Relaxed structures from a DFT study of randomly placed interstitial H atoms in Cu (Fm-3m); 5.8 per 100 lattice sites

They can include metastable forms, forms that only their symmetry keeps from distorting, and reference structures, such as a clean host or a free molecule. Many lattices were held, and may come from another functional. Learned potentials proposed many of the starting structures, and made any amorphous part.

A periodic cell (208 Cu and 12 H atoms), relaxed in PBEsol with the lattice free:
220
Lattice="3.5768 -8.9431 8.9486 3.578 -7.1597 -10.7438 12.538 5.3752 0.0015" pbc="T T T"
Cu 5.353 -7.14 -8.961
Cu 7.157 -5.397 -8.954
Cu 10.743 -5.359 -8.949
Cu 8.985 -3.58 -8.945
Cu 12.525 -3.602 -8.941
Cu 16.124 -3.557 -8.947
Cu 14.358 -1.779 -8.949
Cu 5.328 -8.941 -7.157
H 7.14 -8.935 -7.17
Cu 8.989 -8.933 -7.198
Cu 3.572 -7.151 -7.157
Cu 7.147 -7.111 -7.16
Cu 10.756 -7.139 -7.163
Cu 5.351 -5.371 -7.155
Cu 12.54 -5.361 -7.162
Cu 16.108 -5.353 -7.168
Cu 14.332 -3.574 -7.155
Cu 14.336 0.018 -7.155
Cu 8.96 -5.374 -7.149
Cu 7.157 -3.577 -7.125
Cu 10.733 -3.584 -7.143
Cu 12.534 -1.779 -7.121
Cu 8.965 -10.768 -5.364
Cu 5.352 -10.709 -5.361
H 8.971 -8.953 -5.353
Cu 10.782 -8.943 -5.37
Cu 12.54 -7.153 -5.376
Cu 16.071 -7.156 -5.365
H 17.88 -7.153 -5.363
Cu 5.348 -7.144 -5.358
Cu 8.961 -7.116 -5.359
Cu 3.569 -5.363 -5.367
Cu 7.151 -5.37 -5.371
Cu 10.757 -5.37 -5.369
Cu 14.329 -5.364 -5.372
Cu 5.361 -3.579 -5.376
Cu 8.951 -3.583 -5.369
Cu 12.543 -3.579 -5.378
Cu 16.11 -3.572 -5.364
Cu 7.156 -1.788 -5.371
Cu 10.754 -1.786 -5.369
Cu 14.327 -1.783 -5.375
Cu 12.542 0.015 -5.379
Cu 7.118 -8.942 -5.33
Cu 8.96 -12.514 -3.567
Cu 7.156 -10.734 -3.565
Cu 10.758 -10.735 -3.566
Cu 14.314 -10.736 -3.585
Cu 16.096 -8.952 -3.568
Cu 5.356 -8.943 -3.573
Cu 12.535 -8.94 -3.585
Cu 3.563 -7.155 -3.582
Cu 14.32 -7.155 -3.582
Cu 7.148 -7.146 -3.581
Cu 10.764 -7.148 -3.573
Cu 5.352 -5.364 -3.587
Cu 8.957 -5.372 -3.589
Cu 12.547 -5.365 -3.591
Cu 16.097 -5.356 -3.568
Cu 3.57 -3.576 -3.58
Cu 7.146 -3.586 -3.6
Cu 10.763 -3.587 -3.597
Cu 14.319 -3.569 -3.585
Cu 5.36 -1.788 -3.586
Cu 8.959 -1.79 -3.626
Cu 12.539 -1.782 -3.598
Cu 7.149 0.009 -3.6
Cu 10.762 0.016 -3.594
Cu 14.322 0.011 -3.592
Cu 12.545 1.804 -3.587
Cu 8.955 -8.936 -3.544
Cu 17.889 -7.149 -3.538
Cu 8.941 -14.319 -1.804
Cu 7.161 -12.523 -1.796
Cu 10.743 -12.523 -1.818
Cu 14.309 -12.53 -1.804
Cu 5.366 -10.74 -1.797
Cu 8.946 -10.723 -1.797
Cu 12.545 -10.728 -1.797
Cu 16.104 -10.737 -1.817
Cu 7.151 -8.939 -1.798
Cu 10.748 -8.945 -1.792
Cu 14.317 -8.937 -1.8
Cu 17.905 -8.935 -1.8
Cu 8.954 -7.154 -1.8
Cu 12.54 -7.156 -1.792
Cu 16.103 -7.151 -1.789
Cu 5.365 -7.147 -1.803
Cu 3.563 -5.374 -1.801
Cu 7.154 -5.378 -1.817
Cu 10.762 -5.371 -1.804
Cu 14.314 -5.368 -1.798
Cu 1.787 -3.578 -1.798
Cu 5.364 -3.578 -1.832
Cu 8.956 -3.615 -1.845
Cu 12.539 -3.574 -1.803
Cu 16.107 -3.568 -1.822
Cu 3.572 -1.783 -1.797
Cu 7.128 -1.774 -1.814
H 8.962 -1.783 -1.827
Cu 10.792 -1.778 -1.806
Cu 14.313 -1.778 -1.803
Cu 5.368 0.003 -1.8
Cu 8.952 0.035 -1.807
Cu 12.546 0.005 -1.808
Cu 10.751 1.797 -1.831
Cu 12.55 3.594 -1.799
Cu 7.15 -14.306 -0.007
Cu 8.91 -12.518 -0.005
H 10.732 -12.527 0.002
Cu 7.152 -10.736 -0.009
Cu 10.743 -10.698 0
Cu 14.288 -10.73 0.006
H 16.113 -10.724 0.014
Cu 5.402 -8.944 -0.007
Cu 8.94 -8.95 -0.013
Cu 12.542 -8.947 -0.007
Cu 16.111 -8.906 0.002
Cu 7.159 -7.155 -0.01
Cu 10.747 -7.154 -0.035
Cu 14.318 -7.154 0
Cu 3.57 -7.124 0.001
Cu 17.904 -7.15 -0.005
Cu 5.369 -5.406 -0.004
Cu 8.947 -5.399 -0.017
Cu 12.545 -5.365 -0.009
Cu 16.11 -5.394 0.001
Cu 3.538 -3.581 0
H 5.34 -3.585 -0.02
Cu 7.16 -3.579 -0.002
H 8.984 -3.587 0.004
Cu 10.792 -3.582 -0.002
Cu 14.291 -3.569 -0.001
H 16.119 -3.58 -0.004
Cu 1.787 -1.785 0.001
Cu 12.54 -1.781 0
Cu 5.374 -1.745 -0.001
Cu 8.954 -1.744 0.032
Cu 3.579 0.005 0.001
Cu 7.159 0.014 0.001
Cu 10.762 -0.023 0.005
Cu 14.318 -0.001 -0.003
Cu 5.377 1.785 -0.01
Cu 8.92 1.794 -0.003
H 10.754 1.786 -0.01
Cu 12.572 1.796 -0.007
Cu 10.755 3.61 -0.004
Cu 7.16 -12.52 1.787
Cu 5.378 -10.744 1.789
Cu 8.938 -10.723 1.792
Cu 12.541 -10.723 1.805
Cu 10.739 -8.978 1.793
Cu 7.158 -8.946 1.782
Cu 14.316 -8.929 1.8
Cu 5.38 -7.152 1.796
Cu 8.918 -7.159 1.79
H 10.743 -7.172 1.798
Cu 12.562 -7.156 1.795
Cu 16.116 -7.145 1.791
Cu 3.569 -5.376 1.795
Cu 7.169 -5.383 1.8
Cu 14.313 -5.372 1.795
Cu 10.75 -5.341 1.799
Cu 1.774 -3.58 1.783
Cu 5.383 -3.584 1.812
Cu 8.957 -3.575 1.822
Cu 12.534 -3.582 1.791
Cu 16.114 -3.579 1.818
Cu 3.573 -1.773 1.759
Cu 7.166 -1.765 1.802
Cu 10.754 -1.777 1.802
Cu 14.309 -1.784 1.801
Cu 5.381 0.025 1.788
Cu 8.955 0.009 1.801
Cu 12.539 0.003 1.801
Cu 10.751 1.805 1.82
Cu 3.586 -7.165 3.539
Cu 5.369 -12.518 3.578
Cu 7.156 -10.738 3.579
Cu 5.381 -8.954 3.565
Cu 8.931 -8.95 3.584
Cu 12.539 -8.944 3.593
Cu 7.161 -7.158 3.585
Cu 10.736 -7.154 3.615
Cu 14.324 -7.143 3.583
Cu 5.383 -5.357 3.572
Cu 8.945 -5.361 3.589
Cu 12.534 -5.36 3.596
Cu 16.116 -5.359 3.573
Cu 3.579 -3.606 3.56
Cu 7.176 -3.579 3.572
Cu 10.742 -3.577 3.58
Cu 14.313 -3.585 3.571
Cu 8.96 -1.781 3.584
Cu 12.522 -1.795 3.578
Cu 10.75 0.011 3.581
Cu 14.314 0.013 3.551
Cu 5.37 -10.727 5.361
Cu 7.151 -8.943 5.37
H 3.6 -7.174 5.365
Cu 5.409 -7.152 5.37
Cu 8.943 -7.15 5.368
Cu 12.532 -7.147 5.366
Cu 7.165 -5.36 5.376
Cu 10.735 -5.36 5.369
Cu 14.324 -5.355 5.373
Cu 3.614 -5.327 5.376
Cu 8.953 -3.574 5.374
Cu 12.524 -3.575 5.371
Cu 16.117 -3.604 5.365
Cu 10.742 -1.787 5.37
Cu 14.283 -1.826 5.374
Cu 10.737 -7.157 7.146
Cu 5.376 -8.95 7.166
Cu 3.584 -7.161 7.194
Cu 7.162 -7.155 7.164
Cu 8.952 -5.368 7.159
Cu 12.519 -5.358 7.154
Cu 14.312 -3.581 7.169
Cu 16.111 -3.571 8.945

A periodic cell (208 Cu and 12 H atoms), relaxed in PBEsol with the lattice free:
220
Lattice="3.5732 -7.1666 -10.7491 -10.7439 3.5753 -7.1687 7.1653 10.7496 -3.5765" pbc="T T T"
Cu -1.779 3.546 -19.696
H -1.783 5.365 -19.7
Cu 0.034 5.373 -19.7
Cu -5.371 -1.804 -17.926
Cu -3.614 -0.01 -17.919
Cu -1.791 1.814 -17.907
Cu -3.588 3.567 -17.913
Cu 0.011 3.571 -17.898
Cu -1.787 5.371 -17.875
Cu 1.783 5.374 -17.908
Cu 0.013 7.166 -17.892
Cu -5.379 -3.592 -16.124
Cu -7.151 -1.811 -16.117
Cu -3.599 -1.815 -16.123
Cu -5.369 -0.021 -16.133
Cu -1.799 -0.011 -16.092
Cu -3.599 1.788 -16.12
Cu 0.007 1.787 -16.112
Cu 3.531 1.783 -16.121
Cu -1.795 3.575 -16.124
Cu 1.792 3.582 -16.116
Cu 5.344 3.62 -16.123
Cu -3.576 5.372 -16.13
Cu 0 5.373 -16.119
Cu 3.566 5.375 -16.121
Cu -1.79 7.162 -16.117
Cu 1.792 7.168 -16.109
Cu 0.004 8.957 -16.108
Cu -1.793 10.736 -16.11
Cu -1.801 1.786 -14.371
Cu 1.783 5.379 -14.36
Cu -3.594 -3.59 -14.331
Cu -0.019 -3.59 -14.328
Cu -5.374 -1.803 -14.326
Cu -1.806 -1.797 -14.34
Cu 1.782 -1.798 -14.319
Cu -7.158 -0.042 -14.326
Cu -3.602 -0.018 -14.346
Cu 0 -0.012 -14.34
Cu 3.55 0.001 -14.312
Cu -5.34 1.788 -14.328
Cu 1.781 1.792 -14.325
Cu 5.365 1.791 -14.291
Cu -3.589 3.585 -14.341
Cu -0.006 3.581 -14.345
Cu 3.568 3.58 -14.324
Cu 7.155 3.601 -14.328
Cu -5.355 5.36 -14.342
Cu -1.794 5.366 -14.337
Cu 5.347 5.367 -14.335
Cu -3.579 7.159 -14.335
Cu -0.015 7.171 -14.334
Cu 3.583 7.174 -14.333
Cu 1.785 8.948 -14.32
Cu -1.794 8.953 -14.329
Cu -0.025 -5.386 -12.551
Cu -1.809 -3.585 -12.552
Cu 1.779 -3.59 -12.574
Cu -0.018 -1.784 -12.551
Cu -3.589 -1.795 -12.544
Cu 3.582 -1.784 -12.545
Cu 7.155 -1.781 -12.541
Cu -5.366 -0.018 -12.531
Cu -1.805 -0.034 -12.549
Cu 1.776 -0.002 -12.537
Cu 5.367 0.008 -12.539
Cu -7.155 1.784 -12.498
Cu -3.622 1.785 -12.537
H -1.801 1.782 -12.543
Cu 0.022 1.788 -12.54
Cu 3.572 1.793 -12.532
Cu 7.134 1.799 -12.531
Cu -5.358 3.59 -12.527
Cu -1.797 3.607 -12.542
Cu 1.78 3.552 -12.533
Cu 5.36 3.581 -12.535
Cu 8.962 3.621 -12.525
Cu 7.148 5.332 -12.525
Cu -3.578 5.369 -12.541
Cu -0.04 5.37 -12.539
H 1.78 5.372 -12.545
Cu 3.606 5.373 -12.528
Cu -5.325 7.16 -12.538
Cu -1.794 7.163 -12.542
Cu 1.783 7.196 -12.531
Cu 5.33 7.168 -12.531
Cu -3.571 8.951 -12.542
Cu -0.005 8.953 -12.538
Cu 3.574 8.952 -12.527
Cu -1.786 10.743 -12.545
Cu 1.794 -5.415 -10.757
Cu -0.053 -3.586 -10.792
H 1.795 -3.596 -10.777
Cu 3.616 -3.588 -10.753
Cu -1.809 -1.783 -10.759
Cu 1.795 -1.759 -10.757
Cu 5.372 -1.791 -10.752
Cu 3.586 0 -10.754
Cu -8.952 1.783 -10.751
Cu -1.794 5.368 -10.751
Cu -1.787 8.957 -10.753
Cu -3.559 10.742 -10.755
Cu -0.009 10.751 -10.753
Cu -1.789 12.539 -10.753
Cu -7.164 -0.008 -10.75
Cu -3.602 -0.017 -10.74
Cu -0.007 -0.015 -10.746
Cu -5.37 1.784 -10.742
Cu -1.807 1.778 -10.717
Cu 1.787 1.79 -10.747
Cu 5.376 1.79 -10.746
Cu -7.155 3.575 -10.745
Cu -3.589 3.579 -10.741
Cu -0.008 3.576 -10.731
Cu 3.586 3.571 -10.736
Cu 7.154 3.591 -10.732
Cu -5.357 5.362 -10.735
Cu 1.787 5.374 -10.716
Cu 5.358 5.365 -10.733
Cu 8.963 5.365 -10.727
Cu -3.575 7.161 -10.746
Cu -0.019 7.168 -10.743
Cu 3.586 7.174 -10.728
Cu 7.166 7.165 -10.708
Cu -5.347 8.96 -10.733
Cu 1.779 8.956 -10.742
H -0.028 -3.597 -8.95
Cu -0.013 -1.758 -8.951
Cu 3.596 -1.783 -8.982
Cu -5.382 -0.008 -8.953
Cu -1.815 -0.015 -8.963
Cu 1.793 -0.004 -8.973
Cu 5.378 0.01 -8.968
Cu -7.162 1.785 -8.962
Cu -3.593 1.782 -8.958
Cu -0.011 1.78 -8.996
Cu 3.584 1.782 -8.963
Cu -8.946 3.567 -8.965
Cu -5.372 3.575 -8.953
Cu -1.809 3.579 -8.967
Cu 1.795 3.582 -8.965
Cu 5.378 3.577 -8.952
Cu -7.164 5.356 -8.966
Cu -3.573 5.361 -8.959
Cu -0.017 5.366 -8.965
Cu 3.585 5.373 -8.959
Cu 7.165 5.372 -8.954
Cu -5.359 7.16 -8.983
Cu -1.804 7.161 -8.965
Cu 1.772 7.157 -8.971
Cu 5.388 7.164 -8.966
Cu -3.561 8.963 -8.958
Cu -0.017 8.962 -8.964
Cu 3.573 8.964 -8.985
Cu -1.79 10.752 -8.959
Cu 1.77 10.76 -8.967
Cu -0.008 12.546 -8.962
Cu 1.822 -3.591 -8.926
Cu -1.806 -1.778 -7.153
Cu 1.767 -1.779 -7.152
Cu -3.595 0.002 -7.163
Cu -0.006 -0.034 -7.163
Cu 3.589 0.037 -7.161
Cu -5.382 1.791 -7.169
Cu -1.836 1.789 -7.168
H -0.02 1.77 -7.175
Cu 1.814 1.781 -7.179
Cu -10.722 3.586 -7.176
Cu -7.166 3.578 -7.171
Cu -3.585 3.576 -7.162
Cu -0.014 3.605 -7.178
Cu 3.592 3.576 -7.206
Cu -5.37 5.329 -7.162
Cu -1.799 5.361 -7.169
Cu 1.78 5.378 -7.209
Cu 5.39 5.381 -7.176
H -5.359 7.141 -7.165
Cu 3.598 7.133 -7.186
Cu -3.542 7.157 -7.161
Cu -0.029 7.158 -7.188
Cu 7.167 7.17 -7.162
Cu -1.793 8.956 -7.164
Cu 1.741 8.953 -7.21
H 3.599 8.959 -7.179
Cu 5.41 8.96 -7.161
Cu -0.017 10.758 -7.176
Cu 3.576 10.788 -7.168
Cu 1.776 12.538 -7.171
H 3.59 -1.791 -7.144
Cu -0.001 -1.785 -5.371
Cu -1.795 0.007 -5.371
Cu 1.791 0.004 -5.354
Cu -3.589 1.792 -5.376
Cu 3.589 1.757 -5.365
Cu 1.763 3.545 -5.362
Cu -5.377 3.577 -5.371
Cu -1.802 3.581 -5.361
H 3.621 3.568 -5.371
Cu -3.575 5.358 -5.364
Cu -0.044 5.368 -5.37
H 1.773 5.358 -5.371
Cu 3.63 5.413 -5.371
Cu -1.79 7.156 -5.369
Cu 1.779 7.16 -5.369
Cu 5.395 7.159 -5.361
H 1.774 8.974 -5.363
Cu 7.173 8.959 -5.372
Cu 5.384 10.759 -5.364
Cu -0.008 1.791 -5.338
Cu 3.621 8.96 -5.333
Cu -0.003 -0.004 -3.583
Cu -1.797 1.786 -3.578
Cu 1.787 1.781 -3.57
Cu -0.008 3.573 -3.567
Cu 3.6 7.162 -3.566
Cu 5.393 8.964 -3.606
Cu 3.594 3.581 -3.537
Cu 1.784 5.383 -3.54
Cu 0.013 1.781 -1.8
Cu 1.795 3.582 -1.794

A periodic cell (208 Cu and 12 H atoms), relaxed in PBEsol with the lattice free:
220
Lattice="0.0006 7.1372 10.7165 0.0011 -10.7057 7.1442 14.3929 -0.0006 0.0013" pbc="T T T"
Cu 0.055 -0.01 0.006
Cu 10.76 -0.013 0.032
Cu 0.022 -1.808 1.79
Cu 3.603 -1.787 1.782
Cu 7.19 -1.793 1.756
Cu 10.776 -1.813 1.789
Cu 1.808 -0.01 1.79
Cu 5.386 -0.003 1.777
Cu 8.994 -0.036 1.782
Cu 12.596 -0.009 1.796
Cu 8.994 -5.354 3.579
Cu 5.392 -5.346 3.569
Cu 12.594 -5.348 3.575
Cu 3.613 -3.56 3.565
Cu 7.192 -3.611 3.577
Cu 10.79 -3.58 3.582
Cu 14.388 -3.565 3.572
Cu 1.808 -1.793 3.575
Cu 5.359 -1.785 3.576
H 7.188 -1.806 3.584
Cu 9.025 -1.796 3.586
Cu 12.594 -1.831 3.581
Cu 0.046 -0.008 3.576
Cu 3.597 -0.005 3.573
Cu 7.184 0.024 3.585
Cu 10.765 -0.01 3.588
H 12.61 -0.017 3.605
Cu 1.81 1.781 3.573
Cu 5.385 1.775 3.576
Cu 8.988 1.783 3.61
Cu 12.608 1.813 3.579
Cu 1.813 -7.167 5.4
Cu 5.39 -7.134 5.362
Cu 8.984 -7.12 5.363
Cu 12.603 -7.133 5.364
H 1.806 -5.337 5.375
Cu 3.643 -5.343 5.372
Cu 7.188 -5.347 5.365
Cu 10.798 -5.349 5.365
Cu 14.357 -5.341 5.375
Cu 5.387 -3.57 5.373
Cu 8.999 -3.582 5.377
Cu 12.594 -3.565 5.372
Cu 1.809 -3.531 5.367
Cu 0.013 -1.793 5.372
Cu 3.602 -1.784 5.366
Cu 7.189 -1.787 5.401
Cu 10.786 -1.796 5.378
Cu 1.806 -0.004 5.361
Cu 5.379 0.005 5.371
Cu 9 0.007 5.373
Cu 12.602 -0.001 5.408
Cu 0.024 1.785 5.366
Cu 3.598 1.78 5.359
Cu 7.176 1.776 5.362
Cu 10.795 1.79 5.373
Cu 8.973 3.516 5.366
Cu 12.619 3.548 5.372
Cu 1.816 3.561 5.354
Cu 5.384 3.562 5.357
Cu 5.397 -8.924 7.144
Cu 8.977 -8.906 7.114
Cu 7.171 -7.121 7.139
Cu 10.8 -7.125 7.138
Cu 8.985 -5.353 7.147
Cu 7.188 -3.565 7.147
Cu 1.81 -1.78 7.149
Cu 5.394 -1.777 7.148
Cu 8.986 -1.776 7.141
Cu 12.595 -1.774 7.147
Cu 0.015 0.005 7.144
Cu 3.594 0.002 7.148
Cu 7.188 0.009 7.142
Cu 10.793 0.009 7.145
Cu 1.813 1.781 7.146
Cu 5.385 1.782 7.149
Cu 0.027 3.556 7.147
Cu 3.598 3.566 7.144
Cu 1.811 -8.923 7.155
Cu 12.604 -8.883 7.155
Cu 0.007 -7.141 7.153
Cu 3.613 -7.145 7.161
Cu 1.809 -5.348 7.188
Cu 5.392 -5.347 7.156
Cu 12.601 -5.349 7.153
Cu 0.003 -3.553 7.16
Cu 3.608 -3.552 7.167
Cu 10.791 -3.567 7.154
Cu 8.986 1.784 7.154
Cu 12.607 1.779 7.152
Cu 10.801 3.548 7.155
Cu 7.172 3.55 7.153
Cu 0.031 -8.916 8.935
Cu 3.601 -8.931 8.934
Cu 7.145 -8.931 8.927
H 8.966 -8.916 8.931
Cu 10.815 -8.904 8.93
Cu 1.816 -7.138 8.931
Cu 5.391 -7.139 8.932
Cu 8.968 -7.108 8.923
Cu 12.613 -7.144 8.924
Cu 0.014 -5.362 8.921
Cu 10.789 -5.36 8.889
Cu 3.607 -5.35 8.932
Cu 7.179 -5.346 8.927
Cu 1.805 -3.56 8.93
Cu 5.397 -3.558 8.932
Cu 12.602 -3.553 8.885
Cu 8.978 -3.549 8.916
Cu 0.015 -1.762 8.922
Cu 3.602 -1.773 8.933
Cu 7.189 -1.769 8.922
Cu 10.781 -1.764 8.913
Cu 1.807 0.009 8.929
Cu 5.392 0.006 8.927
Cu 8.988 0.009 8.923
Cu 12.599 0.008 8.928
Cu 0.009 1.783 8.928
Cu 3.602 1.785 8.93
Cu 7.187 1.781 8.93
Cu 10.796 1.779 8.929
Cu 1.812 3.555 8.932
Cu 5.39 3.564 8.937
Cu 8.985 3.551 8.93
Cu 12.607 3.557 8.93
Cu 0.031 5.325 8.928
Cu 3.592 5.341 8.936
Cu 7.196 5.33 8.936
Cu 10.781 5.296 8.928
Cu 10.808 -7.176 10.721
Cu 0.022 -7.147 10.714
Cu 3.601 -7.144 10.71
Cu 7.166 -7.146 10.713
Cu 1.81 -5.357 10.707
Cu 5.389 -5.351 10.709
Cu 8.948 -5.351 10.672
H 10.798 -5.365 10.701
Cu 12.646 -5.394 10.719
Cu 0.046 -3.565 10.71
Cu 3.599 -3.565 10.708
Cu 7.185 -3.546 10.704
Cu 10.754 -3.514 10.708
H 12.618 -3.544 10.687
Cu 1.804 -1.774 10.705
Cu 5.397 -1.773 10.707
Cu 8.984 -1.764 10.705
Cu 12.593 -1.732 10.709
Cu 0.003 0.013 10.711
Cu 3.602 0.009 10.709
Cu 7.193 0.01 10.709
Cu 10.789 0.012 10.71
Cu 1.803 1.788 10.713
Cu 5.396 1.782 10.709
Cu 8.994 1.782 10.709
Cu 12.595 1.787 10.712
Cu 0.012 3.558 10.714
Cu 3.599 3.564 10.714
Cu 7.191 3.552 10.718
Cu 10.791 3.553 10.714
Cu 1.811 5.339 10.72
Cu 5.393 5.342 10.714
Cu 8.982 5.326 10.726
Cu 12.606 5.291 10.724
Cu 3.595 7.129 10.717
Cu 7.186 7.122 10.71
H 12.632 7.11 10.727
Cu 0.036 -5.372 12.501
Cu 3.593 -5.36 12.486
Cu 7.154 -5.361 12.491
H 8.967 -5.379 12.501
Cu 10.819 -5.375 12.544
Cu 1.809 -3.566 12.49
Cu 5.399 -3.563 12.461
Cu 12.604 -3.556 12.499
Cu 8.974 -3.52 12.505
Cu 0.018 -1.766 12.485
Cu 3.602 -1.782 12.475
Cu 7.194 -1.761 12.491
Cu 10.773 -1.749 12.504
Cu 1.809 0.015 12.456
Cu 5.397 0.004 12.49
Cu 8.985 0.022 12.498
Cu 12.594 0.011 12.495
Cu 3.615 1.794 12.489
Cu 7.188 1.784 12.5
Cu 10.797 1.783 12.502
Cu 14.385 1.798 12.493
Cu 8.995 3.542 12.5
Cu 1.811 3.567 12.497
Cu 5.395 3.563 12.49
Cu 12.589 3.563 12.505
Cu 1.808 1.832 14.249
Cu 1.816 -5.363 14.285
Cu 5.392 -5.392 14.288
Cu 8.974 -5.373 14.318
Cu 12.618 -5.407 14.281
Cu 0.057 -3.568 14.282
Cu 3.566 -3.569 14.283
H 5.387 -3.572 14.289
Cu 7.216 -3.555 14.299
Cu 10.759 -3.552 14.253
H 12.633 -3.57 14.279
Cu 1.814 -1.812 14.285
Cu 8.973 -1.753 14.286
Cu 5.396 -1.747 14.288
Cu 12.605 -1.731 14.282
H 1.807 -0.013 14.263
Cu 3.642 -0.001 14.278
Cu 7.187 0.011 14.289
Cu 10.789 0.013 14.291
Cu 14.366 0.009 14.281
Cu 1.809 -3.574 16.079
Cu 5.392 -3.575 16.112
Cu 8.952 -3.57 16.077
H 10.777 -3.577 16.071
Cu 12.648 -3.576 16.073
Cu 0.018 -1.771 16.084
Cu 3.605 -1.786 16.094
Cu 7.193 -1.765 16.086
Cu 10.783 -1.732 16.077
